Relaxed structures: LiCaCoH6

The outermost plane of H on both faces of a (110) film of LiCaCoH6 was replaced by F, Cl or Br. The film has 36 atoms in its cell. They relaxed, at the in-plane lattice that an earlier step gave it.

A (110) film of LiCaCoH6, about 9 Å thick, relaxed in PBEsol (VASP):
36
Lattice="6.6979 0 0 0 4.7361 0 0 0 22.2493" pbc="T T F"
H 4.9 1.031 6.601
H 4.9 3.705 6.601
H 6.57 0 7.533
Ca 6.595 2.368 7.557
H 3.515 0 7.665
Co 5.029 0 7.708
Li 3.64 2.368 7.918
H 1.716 1.297 8.74
H 1.716 3.439 8.74
H 5.069 1.107 8.789
H 5.069 3.629 8.789
Li 0.036 0 9.788
H 0.136 2.368 9.835
Co 1.659 2.368 9.833
Ca 3.346 0 10.002
H 3.187 2.368 9.955
H 1.6 1.28 10.903
H 1.6 3.456 10.903
H 4.949 1.088 11.346
H 4.949 3.648 11.346
Ca 6.695 2.368 12.248
H 6.536 0 12.294
H 3.485 0 12.415
Co 5.008 0 12.416
Li 3.385 2.368 12.461
H 5.065 1.071 13.51
H 1.72 1.261 13.46
H 1.72 3.475 13.46
H 5.065 3.665 13.51
Li 0.291 0 14.332
Co 1.68 2.368 14.541
H 0.166 2.368 14.585
Ca 3.246 0 14.692
H 3.221 2.368 14.716
H 1.551 1.337 15.648
H 1.551 3.399 15.648

A (110) film of LiCaCoH6, about 9 Å thick, with F for the outermost H, relaxed in PBEsol (VASP):
36
Lattice="6.6979 0 0 0 4.7361 0 0 0 22.0882" pbc="T T F"
F 4.873 1.229 6.354
F 4.873 3.507 6.354
Ca 6.528 2.368 7.298
Li 3.686 2.368 7.369
H 6.606 0 7.658
Co 5.035 0 7.77
H 3.522 0 7.855
H 1.719 1.302 8.548
H 1.719 3.434 8.548
H 5.135 1.03 8.845
H 5.135 3.706 8.845
Li 0.204 0 9.569
H 0.099 2.368 9.6
Co 1.625 2.368 9.642
H 3.154 2.368 9.762
Ca 3.317 0 10.028
H 1.526 1.271 10.71
H 1.526 3.465 10.71
H 4.875 1.097 11.378
H 4.875 3.639 11.378
Ca 6.666 2.368 12.06
H 6.503 0 12.327
Co 4.974 0 12.447
H 3.448 0 12.488
Li 3.553 2.368 12.52
H 1.786 1.338 13.243
H 1.786 3.398 13.243
H 5.068 1.066 13.54
H 5.068 3.67 13.54
H 0.173 2.368 14.233
Co 1.686 2.368 14.318
H 3.257 2.368 14.43
Li 0.337 0 14.719
Ca 3.179 0 14.791
F 1.524 1.139 15.734
F 1.524 3.598 15.734

A (110) film of LiCaCoH6, about 9 Å thick, with Cl for the outermost H, spin-polarized, relaxed in PBEsol (VASP):
36
Lattice="6.6979 0 0 0 4.7361 0 0 0 22.0882" pbc="T T F"
Cl 5.044 1.183 5.612
Cl 5.044 3.553 5.612
Ca 6.657 2.368 7.506
H 3.461 0 7.612
Co 4.997 0 7.599
H 6.559 0 7.714
Li 3.531 2.368 7.935
H 4.989 1.14 8.651
H 1.726 1.29 8.7
H 1.726 3.446 8.7
H 4.989 3.596 8.651
Li 0.004 0 9.799
H 0.131 2.368 9.781
Co 1.666 2.368 9.794
Ca 3.332 0 9.934
H 3.2 2.368 9.916
H 1.613 1.28 10.871
H 1.613 3.456 10.871
H 4.962 1.088 11.217
H 4.962 3.648 11.217
H 6.549 0 12.172
Ca 6.681 2.368 12.154
H 3.48 0 12.307
Co 5.015 0 12.294
Li 3.353 2.368 12.289
H 5.075 1.078 13.389
H 1.64 1.228 13.437
H 1.64 3.508 13.437
H 5.075 3.658 13.389
Li 0.182 0 14.153
H 3.21 2.368 14.374
H 0.112 2.368 14.476
Co 1.649 2.368 14.489
Ca 3.308 0 14.582
Cl 1.695 1.185 16.476
Cl 1.695 3.551 16.476

A (110) film of LiCaCoH6, about 9 Å thick, with Br for the outermost H, spin-polarized, relaxed in PBEsol (VASP):
36
Lattice="6.6979 0 0 0 4.7361 0 0 0 22.0882" pbc="T T F"
Br 5.054 1.182 5.377
Br 5.054 3.555 5.377
Ca 6.668 2.368 7.55
H 3.45 0 7.57
Co 4.991 0 7.572
H 6.553 0 7.68
Li 3.507 2.368 7.959
H 4.971 1.157 8.603
H 4.971 3.579 8.603
H 1.721 1.286 8.721
H 1.721 3.45 8.721
Li 0 0 9.831
H 0.131 2.368 9.813
Co 1.671 2.368 9.815
Ca 3.343 0 9.915
H 3.207 2.368 9.925
H 1.634 1.282 10.895
H 1.634 3.454 10.895
H 4.983 1.086 11.194
H 4.983 3.65 11.194
H 6.556 0 12.163
Ca 6.692 2.368 12.173
H 3.48 0 12.275
Co 5.02 0 12.274
Li 3.349 2.368 12.258
H 5.07 1.082 13.368
H 5.07 3.654 13.368
H 1.622 1.211 13.485
H 1.622 3.525 13.485
Li 0.158 0 14.129
H 3.204 2.368 14.408
Ca 3.319 0 14.538
H 0.101 2.368 14.518
Co 1.642 2.368 14.516
Br 1.705 1.186 16.711
Br 1.705 3.55 16.711
